Relaxed structures from a DFT study of these cases:
- Si vacancy in RhSi (P213)
- interstitial Rh in RhSi (P213)
- interstitial Si in RhSi (P213)
- Rh vacancy in RhSi (P213)
- Rh on Si's site in RhSi (P213)
- Si on Rh's site in RhSi (P213)

They can include metastable forms and reference structures, such as a clean host or a free molecule. Learned potentials proposed many of the starting structures, and made any amorphous part.

A periodic cell (108 Rh and 109 Si atoms), relaxed in r2SCAN:
217
Lattice="14.0495 0 0 0 14.0495 0 0 0 14.0495" pbc="T T T"
Si 0.418 5.101 0.418
Si 1.856 8.231 0.565
Rh 0.685 0.715 0.731
Rh 5.418 0.694 0.702
Rh 10.073 0.712 0.721
Si 6.324 3.05 0.722
Si 10.944 3.082 0.727
Rh 5.486 5.395 0.671
Rh 10.081 5.414 0.685
Si 6.335 7.795 0.72
Si 10.98 7.77 0.724
Rh 5.435 10.113 0.705
Rh 10.08 10.081 0.703
Rh 0.671 10.17 0.711
Si 6.305 12.448 0.735
Si 10.962 12.448 0.736
Si 1.6 12.467 0.74
Si 1.673 2.917 0.8
Si 3.094 0.692 1.605
Si 7.767 0.731 1.601
Si 12.433 0.737 1.612
Rh 4.028 2.978 1.624
Rh 8.644 3.06 1.616
Rh 13.342 3.19 1.569
Si 7.784 5.423 1.6
Rh 8.659 7.742 1.617
Rh 4.07 7.819 1.583
Rh 13.259 7.752 1.62
Si 3.14 10.149 1.648
Si 7.776 10.11 1.598
Si 12.411 10.121 1.594
Rh 3.971 12.434 1.619
Rh 8.653 12.423 1.621
Rh 13.304 12.44 1.633
Si 12.284 5.484 1.673
Rh 1.676 6.359 1.676
Si 3.548 5.249 1.856
Si 0.724 1.614 3.087
Si 5.447 1.577 3.094
Si 10.096 1.596 3.074
Rh 1.62 3.893 3.069
Rh 6.311 3.966 3.058
Rh 10.957 3.953 3.075
Si 5.466 6.331 3.14
Si 10.059 6.288 3.094
Rh 6.324 8.664 3.073
Rh 10.97 8.665 3.072
Rh 1.583 8.753 3.136
Si 0.72 11.019 3.112
Si 5.437 10.98 3.091
Si 10.092 10.972 3.082
Rh 1.617 13.342 3.059
Rh 6.314 13.325 3.062
Rh 10.98 13.333 3.065
Si 0.565 6.54 3.548
Rh 12.43 1.646 3.926
Si 13.321 3.948 3.941
Si 3.946 8.63 3.946
Si 3.954 13.31 3.948
Si 8.629 13.309 3.945
Si 13.296 13.324 3.948
Rh 3.072 1.603 3.982
Rh 7.744 1.62 3.964
Si 3.966 3.878 4.011
Si 8.613 3.934 3.951
Rh 7.75 6.302 3.971
Rh 12.344 6.308 4.028
Si 8.627 8.631 3.954
Si 13.245 8.694 3.966
Rh 3.073 11.007 3.98
Rh 7.748 10.99 3.97
Rh 12.406 11.008 3.97
Rh 3.136 6.266 4.07
Rh 0.703 0.714 5.397
Rh 5.411 0.713 5.409
Rh 10.089 0.721 5.393
Si 1.594 3.045 5.437
Si 6.296 3.07 5.435
Si 10.962 3.072 5.427
Rh 5.43 5.388 5.435
Rh 10.06 5.385 5.418
Si 6.297 7.774 5.437
Si 10.944 7.777 5.447
Rh 0.705 10.119 5.43
Rh 5.405 10.088 5.405
Rh 10.079 10.092 5.411
Si 6.288 12.447 5.426
Si 1.598 12.46 5.427
Si 10.96 12.453 5.428
Rh 0.711 5.354 5.486
Si 1.648 7.823 5.466
Si 3.082 0.726 6.289
Si 7.765 0.732 6.287
Si 12.434 0.739 6.274
Rh 3.97 3.04 6.325
Rh 8.643 3.048 6.312
Rh 13.316 3.044 6.309
Si 3.112 5.404 6.335
Si 7.765 5.418 6.305
Si 12.417 5.405 6.324
Rh 8.642 7.745 6.314
Rh 13.332 7.742 6.311
Rh 3.98 7.756 6.324
Si 3.091 10.12 6.297
Si 7.763 10.109 6.288
Si 12.436 10.118 6.296
Rh 3.97 12.431 6.307
Rh 8.643 12.432 6.303
Rh 13.318 12.437 6.308
Rh 10.976 3.952 7.748
Rh 10.987 8.647 7.744
Rh 6.307 8.653 7.748
Rh 1.621 13.336 7.739
Rh 6.303 13.326 7.748
Rh 10.978 13.331 7.739
Si 0.736 1.596 7.765
Si 5.428 1.593 7.77
Si 10.095 1.589 7.757
Rh 1.633 3.938 7.757
Rh 6.308 3.952 7.754
Si 0.74 6.283 7.784
Si 5.427 6.282 7.776
Si 10.098 6.284 7.767
Rh 1.619 8.654 7.75
Si 0.735 10.988 7.765
Si 5.426 10.972 7.763
Si 10.098 10.97 7.765
Rh 3.065 1.614 8.65
Rh 7.739 1.611 8.648
Rh 12.416 1.61 8.637
Si 3.948 3.93 8.641
Si 8.616 3.935 8.629
Si 13.303 3.932 8.608
Rh 12.426 6.299 8.644
Si 3.948 8.638 8.627
Si 8.626 8.628 8.629
Si 13.3 8.634 8.613
Rh 3.062 10.998 8.642
Rh 7.748 10.986 8.643
Rh 12.414 10.995 8.643
Si 3.945 13.312 8.626
Si 8.623 13.306 8.623
Si 13.302 13.312 8.616
Rh 3.059 6.3 8.659
Rh 7.739 6.305 8.653
Rh 0.721 0.707 10.078
Rh 5.393 0.722 10.088
Rh 10.077 0.711 10.077
Si 1.612 3.067 10.103
Si 6.274 3.067 10.106
Si 10.939 3.066 10.075
Rh 0.731 5.368 10.081
Rh 5.397 5.386 10.08
Rh 10.078 5.404 10.073
Si 1.605 7.777 10.059
Si 6.289 7.765 10.092
Si 10.962 7.757 10.096
Rh 0.702 10.102 10.06
Rh 5.409 10.094 10.079
Rh 10.088 10.076 10.089
Si 6.287 12.448 10.098
Si 10.956 12.44 10.095
Si 1.601 12.45 10.098
Si 12.433 0.708 10.939
Rh 13.332 3.017 10.946
Si 12.448 5.41 10.944
Si 3.094 10.13 10.944
Si 3.074 0.73 10.962
Si 7.757 0.728 10.956
Rh 8.637 3.05 10.977
Rh 3.926 3.064 11.013
Si 3.087 5.407 10.98
Si 7.765 5.419 10.962
Rh 8.65 7.749 10.98
Rh 3.982 7.755 10.97
Rh 13.319 7.758 10.957
Si 7.77 10.111 10.96
Si 12.439 10.111 10.962
Rh 3.964 12.427 10.987
Rh 8.648 12.422 10.978
Rh 13.319 12.431 10.976
Si 0.8 6.357 12.284
Rh 1.624 8.711 12.344
Si 0.727 1.577 12.448
Si 5.427 1.595 12.439
Si 10.075 1.573 12.433
Rh 6.309 3.949 12.41
Rh 10.946 3.965 12.383
Si 5.437 6.278 12.411
Si 10.103 6.295 12.433
Rh 11.013 8.609 12.43
Rh 6.325 8.653 12.406
Si 0.722 11.007 12.417
Si 5.435 10.979 12.436
Si 10.106 10.958 12.434
Rh 1.616 13.328 12.426
Rh 6.312 13.326 12.414
Rh 10.977 13.32 12.416
Rh 1.569 3.976 12.556
Si 13.15 3.784 13.15
Si 4.011 8.649 13.245
Rh 3.075 1.591 13.319
Rh 7.748 1.609 13.319
Rh 12.383 1.58 13.332
Si 8.608 3.937 13.298
Si 3.941 3.955 13.315
Rh 3.069 6.303 13.259
Rh 7.757 6.316 13.304
Rh 12.556 6.252 13.342
Si 8.641 8.631 13.296
Si 13.315 8.624 13.321
Rh 3.058 10.994 13.332
Rh 7.754 10.991 13.318
Rh 12.41 10.993 13.316
Si 3.951 13.296 13.3
Si 8.629 13.299 13.302
Si 13.298 13.291 13.303

A periodic cell (109 Rh and 108 Si atoms), relaxed in r2SCAN:
217
Lattice="14.0495 0 0 0 14.0495 0 0 0 14.0495" pbc="T T T"
Rh 0.829 0.761 0.576
Rh 5.416 0.715 0.713
Rh 9.998 0.701 0.652
Si 1.614 3.133 0.674
Si 6.288 3.087 0.736
Si 10.971 3.086 0.735
Rh 0.728 5.413 0.698
Rh 5.402 5.4 0.711
Rh 10.048 5.408 0.671
Si 10.952 7.744 0.725
Si 1.612 7.755 0.736
Si 6.287 7.764 0.736
Rh 0.737 10.055 0.693
Rh 5.406 10.076 0.707
Rh 10.067 10.061 0.702
Si 1.608 12.442 0.734
Si 6.294 12.444 0.729
Si 10.916 12.382 0.728
Si 12.254 0.516 1.139
Si 3.125 0.697 1.544
Rh 13.289 12.284 1.513
Si 7.736 0.749 1.609
Rh 8.653 3.048 1.615
Rh 3.979 3.056 1.616
Rh 13.309 3.108 1.586
Si 3.106 5.442 1.585
Si 7.764 5.425 1.595
Si 12.451 5.421 1.582
Rh 3.976 7.743 1.619
Rh 8.637 7.739 1.618
Rh 13.327 7.726 1.616
Si 12.43 10.04 1.563
Si 3.097 10.091 1.592
Si 7.756 10.098 1.596
Rh 3.995 12.401 1.604
Rh 8.637 12.406 1.614
Rh 13.5 0.55 2.891
Si 1.203 1.796 2.858
Rh 6.313 3.981 3.049
Rh 1.69 4.051 3.042
Rh 10.955 4.074 2.973
Rh 10.969 8.623 3.042
Si 0.798 10.925 3.038
Si 5.457 1.601 3.073
Si 10.092 1.587 3.091
Si 0.732 6.313 3.09
Si 5.426 6.291 3.08
Si 10.083 6.306 3.082
Rh 1.629 8.634 3.056
Rh 6.31 8.648 3.056
Si 5.437 10.958 3.081
Si 10.089 10.955 3.086
Rh 1.765 13.221 3.102
Rh 6.324 13.324 3.064
Rh 10.941 13.294 3.082
Si 3.986 3.972 3.95
Si 8.624 3.964 3.929
Si 13.301 3.958 3.929
Si 3.962 8.619 3.943
Si 8.622 8.627 3.944
Si 13.318 8.593 3.943
Si 8.629 13.29 3.94
Rh 3.163 1.631 3.997
Rh 7.736 1.65 3.969
Rh 3.075 6.329 3.978
Rh 7.734 6.321 3.969
Rh 12.423 6.313 3.992
Rh 3.106 10.948 3.98
Rh 12.394 10.886 3.973
Rh 7.74 10.983 3.966
Si 4.009 13.271 3.961
Si 13.533 12.847 4.137
Rh 12.091 1.959 4.301
Rh 9.976 0.632 5.436
Rh 0.756 0.74 5.45
Rh 5.426 0.7 5.422
Si 1.606 3.078 5.428
Si 6.282 3.088 5.424
Rh 0.726 5.397 5.39
Rh 5.407 5.411 5.407
Rh 10.046 5.447 5.425
Si 1.606 7.761 5.429
Si 6.286 7.769 5.428
Si 10.967 7.767 5.43
Rh 0.726 10.07 5.397
Rh 5.414 10.073 5.411
Rh 10.081 10.063 5.401
Si 6.305 12.433 5.439
Si 10.963 12.443 5.42
Si 1.667 12.436 5.475
Si 10.824 3.226 5.567
Si 3.094 0.744 6.302
Si 7.744 0.741 6.308
Si 12.462 0.749 6.299
Rh 3.987 3.06 6.311
Rh 8.603 3.083 6.345
Si 3.092 5.427 6.282
Si 7.738 5.449 6.298
Si 12.462 5.425 6.305
Rh 3.973 7.742 6.315
Rh 13.342 7.737 6.323
Rh 8.635 7.753 6.322
Si 3.094 10.091 6.292
Si 7.76 10.098 6.289
Si 12.442 10.064 6.313
Rh 3.989 12.41 6.325
Rh 8.641 12.379 6.344
Rh 13.418 3.094 6.416
Rh 13.349 12.359 6.393
Rh 1.631 8.647 7.742
Rh 6.306 8.65 7.749
Rh 11.001 13.323 7.738
Si 0.76 1.599 7.762
Si 5.423 1.602 7.769
Si 10.086 1.587 7.767
Rh 1.671 4.002 7.75
Rh 6.296 3.98 7.756
Rh 10.966 4.003 7.789
Si 0.747 6.285 7.767
Si 5.418 6.294 7.774
Si 10.093 6.312 7.79
Rh 10.984 8.643 7.753
Si 0.757 10.943 7.783
Si 5.431 10.96 7.773
Si 10.109 10.958 7.769
Rh 1.643 13.322 7.754
Rh 6.311 13.326 7.754
Si 3.951 3.947 8.631
Si 13.309 3.966 8.647
Si 3.949 8.626 8.629
Si 8.617 8.631 8.635
Si 13.311 8.623 8.633
Si 3.952 13.304 8.635
Si 8.624 13.303 8.627
Rh 3.067 1.624 8.651
Rh 7.729 1.627 8.657
Rh 12.399 1.627 8.655
Si 8.601 3.956 8.654
Rh 3.067 6.325 8.657
Rh 7.732 6.318 8.66
Rh 12.422 6.316 8.662
Rh 3.066 10.981 8.653
Rh 7.734 10.983 8.666
Rh 12.413 10.974 8.671
Si 13.301 13.317 8.655
Rh 0.725 0.722 10.067
Rh 5.401 0.714 10.081
Rh 10.068 0.707 10.078
Si 1.616 3.098 10.086
Si 6.281 3.087 10.105
Si 10.962 3.082 10.109
Rh 0.723 5.413 10.08
Rh 5.399 5.408 10.085
Rh 10.07 5.414 10.095
Si 1.606 7.763 10.105
Si 6.282 7.768 10.109
Si 10.963 7.763 10.11
Rh 0.723 10.074 10.084
Rh 5.398 10.079 10.086
Rh 10.076 10.076 10.084
Si 1.605 12.437 10.097
Si 6.286 12.444 10.104
Si 10.962 12.444 10.103
Si 12.448 0.732 10.934
Si 3.092 0.74 10.954
Si 7.758 0.738 10.965
Rh 3.976 3.069 10.977
Rh 8.638 3.066 10.984
Rh 13.349 3.081 10.965
Si 3.089 5.431 10.961
Si 7.756 5.432 10.973
Si 12.448 5.427 10.968
Rh 3.97 7.745 10.993
Rh 8.642 7.744 10.992
Rh 13.335 7.739 10.99
Si 3.086 10.102 10.967
Si 7.762 10.101 10.967
Si 12.448 10.088 10.961
Rh 3.973 12.415 10.985
Rh 8.649 12.419 10.989
Rh 13.335 12.421 10.975
Si 0.778 1.62 12.382
Si 5.43 1.601 12.429
Si 10.078 1.608 12.405
Rh 1.639 3.983 12.402
Rh 6.307 3.973 12.418
Rh 10.99 3.969 12.405
Si 0.745 6.294 12.439
Si 5.424 6.288 12.442
Si 10.103 6.29 12.44
Rh 1.635 8.643 12.418
Rh 10.981 8.636 12.415
Rh 6.305 8.652 12.421
Si 0.75 10.952 12.432
Si 5.424 10.964 12.444
Si 10.099 10.955 12.433
Rh 1.649 13.312 12.396
Rh 6.307 13.327 12.415
Rh 10.994 13.324 12.412
Rh 12.418 1.656 13.228
Rh 3.102 1.639 13.285
Rh 7.72 1.636 13.316
Si 8.622 3.941 13.3
Si 3.958 3.951 13.297
Si 13.305 3.96 13.297
Rh 3.068 6.312 13.325
Rh 7.725 6.316 13.324
Rh 12.425 6.31 13.325
Si 3.947 8.626 13.305
Si 8.618 8.619 13.302
Si 13.31 8.612 13.299
Rh 12.411 10.943 13.289
Rh 3.064 10.986 13.327
Rh 7.738 10.984 13.323
Si 3.959 13.3 13.294
Si 8.608 13.293 13.285
Si 13.353 13.252 13.266

A periodic cell (109 Rh and 108 Si atoms), relaxed in r2SCAN:
217
Lattice="14.0495 0 0 0 14.0495 0 0 0 14.0495" pbc="T T T"
Rh 0.379 5.063 0.379
Si 1.822 8.224 0.543
Rh 0.711 0.708 0.688
Rh 5.414 0.692 0.702
Rh 10.072 0.701 0.711
Si 6.324 3.05 0.73
Rh 5.502 5.391 0.683
Rh 10.075 5.372 0.711
Si 6.347 7.8 0.719
Si 10.967 7.781 0.739
Rh 5.445 10.123 0.7
Rh 10.078 10.088 0.714
Rh 0.683 10.185 0.707
Si 10.961 12.444 0.736
Si 1.607 12.478 0.737
Si 6.3 12.452 0.737
Si 1.59 3.064 0.751
Si 10.963 3.058 0.751
Si 3.071 0.709 1.59
Si 7.765 0.73 1.6
Si 12.421 0.716 1.598
Rh 4.028 2.97 1.638
Rh 8.651 3.04 1.631
Si 7.795 5.42 1.607
Si 12.43 5.434 1.59
Rh 8.662 7.747 1.616
Rh 13.279 7.777 1.598
Rh 4.104 7.851 1.578
Si 3.136 10.146 1.642
Si 7.776 10.114 1.599
Si 12.428 10.116 1.594
Rh 3.967 12.437 1.624
Rh 8.648 12.423 1.624
Rh 13.307 12.448 1.638
Rh 13.294 2.948 1.707
Si 3.541 5.226 1.822
Rh 1.789 6.472 1.789
Si 0.739 1.601 3.098
Si 5.445 1.58 3.095
Si 10.103 1.596 3.085
Rh 1.598 3.913 3.094
Rh 6.318 3.966 3.064
Rh 10.991 3.973 3.065
Si 5.463 6.325 3.136
Si 10.075 6.273 3.071
Rh 6.333 8.67 3.076
Rh 10.975 8.665 3.066
Si 0.719 11.031 3.117
Si 5.436 10.98 3.088
Si 10.094 10.973 3.084
Rh 1.616 13.345 3.064
Rh 6.314 13.328 3.061
Rh 10.975 13.332 3.062
Rh 1.578 8.787 3.167
Si 0.543 6.505 3.541
Si 8.627 3.934 3.944
Si 13.31 3.935 3.944
Si 3.946 8.629 3.946
Si 3.951 13.316 3.944
Si 8.625 13.307 3.944
Rh 3.066 1.609 3.982
Rh 7.741 1.621 3.969
Rh 12.386 1.613 4.009
Si 3.952 3.888 4.006
Rh 7.754 6.307 3.967
Rh 12.337 6.321 4.028
Si 8.633 8.627 3.951
Si 13.255 8.689 3.952
Rh 3.076 11.017 3.987
Rh 7.745 10.995 3.973
Rh 12.405 11.011 3.978
Si 13.29 13.327 3.955
Rh 3.167 6.261 4.104
Rh 0.714 0.712 5.405
Rh 5.406 0.71 5.404
Rh 10.063 0.706 5.405
Si 1.594 3.061 5.433
Si 6.297 3.071 5.433
Si 10.961 3.081 5.43
Rh 5.44 5.383 5.445
Rh 10.059 5.385 5.414
Si 6.297 7.772 5.436
Si 10.946 7.778 5.445
Rh 0.7 10.128 5.44
Rh 5.402 10.086 5.402
Rh 10.076 10.088 5.406
Si 6.286 12.446 5.424
Si 1.599 12.459 5.43
Si 10.957 12.452 5.428
Rh 0.707 5.366 5.502
Si 1.642 7.819 5.463
Si 3.084 0.728 6.29
Si 7.762 0.734 6.287
Si 12.441 0.732 6.289
Rh 3.978 3.039 6.327
Rh 8.645 3.048 6.312
Rh 13.328 3.053 6.325
Si 3.117 5.402 6.347
Si 7.769 5.42 6.3
Si 12.416 5.414 6.324
Rh 8.645 7.745 6.314
Rh 13.332 7.747 6.318
Rh 3.987 7.759 6.333
Si 3.088 10.119 6.297
Si 7.762 10.107 6.286
Si 12.437 10.116 6.297
Rh 3.973 12.428 6.312
Rh 8.643 12.419 6.309
Rh 13.319 12.436 6.314
Rh 10.977 3.956 7.745
Rh 6.312 8.656 7.745
Rh 10.988 8.652 7.741
Rh 1.624 13.332 7.739
Rh 6.309 13.327 7.736
Rh 10.98 13.327 7.737
Si 0.736 1.595 7.761
Si 5.428 1.59 7.769
Si 10.094 1.589 7.756
Rh 1.638 3.941 7.765
Rh 6.314 3.953 7.752
Si 0.737 6.29 7.795
Si 5.43 6.282 7.776
Si 10.097 6.283 7.765
Rh 1.624 8.651 7.754
Si 0.737 10.983 7.769
Si 5.424 10.969 7.762
Si 10.1 10.97 7.762
Rh 3.062 1.609 8.649
Rh 7.737 1.614 8.644
Rh 12.408 1.607 8.634
Si 3.955 3.924 8.643
Si 8.619 3.935 8.625
Si 13.3 3.939 8.621
Rh 7.739 6.307 8.648
Si 3.944 8.634 8.633
Si 8.624 8.627 8.625
Si 13.301 8.627 8.627
Rh 3.061 10.997 8.645
Rh 7.736 10.992 8.643
Rh 12.415 10.995 8.645
Si 3.944 13.308 8.624
Si 8.62 13.304 8.62
Si 13.301 13.308 8.619
Rh 3.064 6.299 8.662
Rh 12.407 6.314 8.651
Rh 0.711 0.706 10.067
Rh 5.405 0.697 10.072
Rh 10.07 0.704 10.07
Si 1.598 3.055 10.082
Si 6.289 3.075 10.098
Si 10.939 3.065 10.076
Rh 0.688 5.395 10.075
Rh 5.405 5.397 10.078
Rh 10.067 5.394 10.072
Si 1.59 7.754 10.075
Si 6.29 7.767 10.094
Si 10.963 7.768 10.103
Rh 0.702 10.097 10.059
Rh 5.404 10.09 10.076
Rh 10.072 10.088 10.063
Si 1.6 12.448 10.097
Si 6.287 12.445 10.1
Si 10.956 12.44 10.094
Si 12.432 0.71 10.939
Rh 13.305 3.019 10.941
Si 3.095 10.128 10.946
Si 3.085 0.737 10.963
Si 7.756 0.728 10.956
Rh 4.009 3.02 10.98
Rh 8.634 3.042 10.974
Si 3.098 5.423 10.967
Si 7.761 5.42 10.961
Si 12.424 5.434 10.963
Rh 3.982 7.749 10.975
Rh 8.649 7.745 10.975
Rh 13.34 7.748 10.991
Si 7.769 10.111 10.957
Si 12.447 10.113 10.961
Rh 3.969 12.424 10.988
Rh 8.644 12.421 10.98
Rh 13.322 12.428 10.977
Rh 1.707 3.927 12.314
Rh 1.638 8.712 12.337
Si 0.751 1.596 12.424
Si 5.43 1.594 12.447
Si 10.076 1.573 12.432
Rh 10.941 3.938 12.385
Rh 6.325 3.962 12.419
Si 0.751 6.273 12.43
Si 5.433 6.277 12.428
Si 10.082 6.281 12.421
Rh 6.327 8.661 12.405
Rh 10.98 8.692 12.386
Si 0.73 11.007 12.416
Si 5.433 10.98 12.437
Si 10.098 10.973 12.441
Rh 1.631 13.334 12.407
Rh 6.312 13.329 12.415
Rh 10.974 13.318 12.408
Si 13.162 3.796 13.162
Rh 3.065 1.625 13.34
Rh 7.745 1.61 13.322
Rh 12.385 1.575 13.305
Si 3.944 3.943 13.302
Si 8.621 3.934 13.306
Rh 3.094 6.281 13.279
Rh 7.765 6.321 13.307
Rh 12.314 6.39 13.294
Si 4.006 8.635 13.255
Si 8.643 8.638 13.29
Si 13.302 8.628 13.31
Rh 3.064 11.001 13.332
Rh 7.752 10.998 13.319
Rh 12.419 11.008 13.328
Si 3.944 13.31 13.301
Si 8.625 13.302 13.301
Si 13.306 13.304 13.3

A periodic cell (108 Rh and 107 Si atoms), relaxed in r2SCAN:
215
Lattice="14.0495 0 0 0 14.0495 0 0 0 14.0495" pbc="T T T"
Rh 0.674 0.682 0.646
Rh 5.367 0.713 0.726
Rh 10.08 0.708 0.719
Si 6.273 3.079 0.742
Si 10.97 3.077 0.747
Rh 0.7 5.393 0.699
Rh 5.399 5.402 0.709
Rh 10.078 5.399 0.713
Si 1.596 7.763 0.739
Si 6.286 7.765 0.742
Si 10.97 7.766 0.741
Rh 0.709 10.075 0.704
Rh 5.399 10.076 0.709
Rh 10.08 10.082 0.711
Si 1.599 12.455 0.748
Si 6.275 12.457 0.745
Si 10.977 12.459 0.747
Si 1.556 3.021 0.808
Si 7.756 0.741 1.602
Rh 3.974 3.063 1.625
Rh 8.652 3.054 1.626
Rh 13.327 3.064 1.619
Si 3.084 5.43 1.594
Si 7.767 5.425 1.602
Si 12.455 5.421 1.607
Rh 3.969 7.739 1.627
Rh 8.656 7.739 1.631
Rh 13.333 7.739 1.629
Si 3.08 10.109 1.601
Si 7.767 10.11 1.601
Si 12.449 10.118 1.604
Rh 3.972 12.406 1.634
Rh 8.652 12.422 1.628
Rh 13.333 12.418 1.62
Si 2.98 0.788 1.662
Si 12.516 0.786 1.662
Rh 1.66 4.037 3.016
Rh 10.998 3.984 3.042
Rh 1.627 8.66 3.047
Rh 1.635 13.281 3.043
Si 5.409 1.599 3.087
Si 10.105 1.598 3.08
Rh 6.316 3.979 3.05
Si 0.738 6.286 3.085
Si 5.422 6.288 3.083
Si 10.113 6.29 3.085
Rh 6.314 8.657 3.052
Rh 11.002 8.663 3.054
Si 0.746 10.982 3.084
Si 5.423 10.972 3.086
Si 10.121 10.983 3.082
Rh 6.31 13.34 3.055
Rh 11.002 13.346 3.051
Si 3.936 3.935 3.94
Si 8.628 3.945 3.937
Si 13.37 3.875 3.898
Si 3.947 8.631 3.943
Si 8.631 8.632 3.941
Si 13.31 8.635 3.943
Si 3.91 13.327 3.936
Si 8.624 13.312 3.94
Si 13.37 13.411 3.895
Rh 3.11 1.64 3.977
Rh 7.731 1.636 3.969
Rh 12.354 1.668 4.001
Rh 3.061 6.337 3.988
Rh 7.739 6.32 3.972
Rh 12.427 6.312 3.975
Rh 3.07 10.982 3.984
Rh 7.741 10.998 3.969
Rh 12.434 11.025 3.971
Si 1.554 3.021 5.321
Rh 5.409 0.7 5.412
Rh 10.054 0.696 5.403
Si 6.282 3.082 5.421
Si 10.961 3.089 5.425
Rh 0.71 5.389 5.387
Rh 5.398 5.395 5.392
Rh 10.078 5.397 5.392
Si 1.598 7.767 5.421
Si 6.285 7.764 5.425
Si 10.974 7.767 5.419
Rh 0.714 10.081 5.393
Rh 5.406 10.077 5.402
Rh 10.085 10.082 5.391
Si 6.285 12.447 5.425
Si 1.594 12.481 5.406
Si 10.984 12.459 5.419
Rh 0.701 0.706 5.451
Si 3.064 0.747 6.252
Si 7.761 0.741 6.289
Si 12.456 0.743 6.277
Rh 3.985 3.05 6.313
Rh 8.652 3.056 6.311
Rh 13.328 3.058 6.315
Si 3.077 5.407 6.274
Si 7.764 5.424 6.282
Si 12.455 5.414 6.273
Rh 3.976 7.737 6.322
Rh 8.657 7.739 6.312
Rh 13.336 7.739 6.31
Si 3.084 10.106 6.286
Si 7.769 10.106 6.283
Si 12.453 10.116 6.275
Rh 3.973 12.418 6.315
Rh 8.654 12.411 6.318
Rh 13.342 12.419 6.327
Rh 1.629 3.957 7.708
Rh 6.315 3.974 7.74
Rh 10.989 3.974 7.74
Si 0.74 6.27 7.749
Rh 1.627 8.65 7.735
Rh 6.316 8.651 7.741
Rh 10.996 8.656 7.735
Rh 6.314 13.33 7.748
Rh 10.996 13.34 7.739
Si 0.742 1.596 7.75
Si 5.419 1.598 7.764
Si 10.103 1.6 7.764
Si 5.421 6.28 7.763
Si 10.109 6.286 7.763
Si 0.744 10.968 7.761
Si 5.426 10.965 7.768
Si 10.111 10.969 7.763
Rh 1.642 13.321 7.751
Si 3.934 3.938 8.617
Si 8.626 3.941 8.627
Si 13.312 3.942 8.615
Si 3.942 8.622 8.627
Si 8.629 8.625 8.626
Si 13.309 8.624 8.623
Si 3.944 13.307 8.627
Si 8.627 13.308 8.626
Si 13.309 13.311 8.623
Rh 3.052 1.628 8.652
Rh 7.734 1.631 8.655
Rh 12.412 1.633 8.657
Rh 3.049 6.306 8.651
Rh 7.739 6.313 8.654
Rh 12.419 6.311 8.651
Rh 3.061 10.985 8.656
Rh 7.74 10.991 8.658
Rh 12.417 10.992 8.657
Rh 0.705 0.715 10.073
Rh 5.393 0.715 10.082
Rh 10.071 0.711 10.081
Si 1.601 3.081 10.098
Si 6.281 3.082 10.108
Si 10.966 3.081 10.108
Rh 0.713 5.389 10.07
Rh 5.393 5.395 10.076
Rh 10.078 5.397 10.08
Si 1.6 7.76 10.101
Si 6.284 7.762 10.107
Si 10.97 7.765 10.105
Rh 0.711 10.077 10.076
Rh 5.4 10.075 10.082
Rh 10.078 10.078 10.081
Si 1.601 12.444 10.102
Si 6.285 12.449 10.111
Si 10.967 12.45 10.106
Si 3.079 0.743 10.965
Si 7.759 0.742 10.972
Si 12.446 0.746 10.969
Rh 3.969 3.055 10.994
Rh 8.652 3.053 10.998
Rh 13.337 3.058 10.993
Si 3.078 5.418 10.965
Si 7.763 5.422 10.968
Si 12.449 5.421 10.966
Rh 3.97 7.734 10.994
Rh 8.655 7.736 10.997
Rh 13.339 7.735 10.994
Si 3.083 10.106 10.969
Si 7.766 10.107 10.971
Si 12.45 10.105 10.968
Rh 3.98 12.415 10.996
Rh 8.652 12.421 10.999
Rh 13.335 12.422 10.994
Si 0.744 1.603 12.447
Rh 1.634 3.964 12.421
Rh 6.309 3.972 12.421
Rh 10.993 3.97 12.42
Si 0.743 6.278 12.443
Si 5.422 6.283 12.447
Rh 1.63 8.652 12.412
Rh 6.313 8.652 12.419
Rh 10.994 8.653 12.419
Si 0.742 10.969 12.445
Rh 1.646 13.33 12.396
Rh 6.309 13.342 12.427
Rh 10.994 13.34 12.42
Si 5.408 1.602 12.463
Si 10.101 1.598 12.455
Si 10.109 6.283 12.45
Si 5.422 10.97 12.452
Si 10.105 10.97 12.45
Rh 3.045 1.632 13.344
Rh 7.728 1.629 13.343
Rh 12.407 1.641 13.34
Si 3.932 3.936 13.318
Si 8.625 3.942 13.311
Si 13.314 3.936 13.312
Rh 3.051 6.313 13.335
Rh 7.738 6.313 13.335
Rh 12.421 6.313 13.334
Si 3.941 8.627 13.309
Si 8.626 8.628 13.311
Si 13.31 8.624 13.308
Rh 3.051 10.994 13.337
Rh 7.735 10.998 13.338
Rh 12.417 10.992 13.33
Si 3.932 13.314 13.325
Si 8.624 13.313 13.315
Si 13.302 13.307 13.303
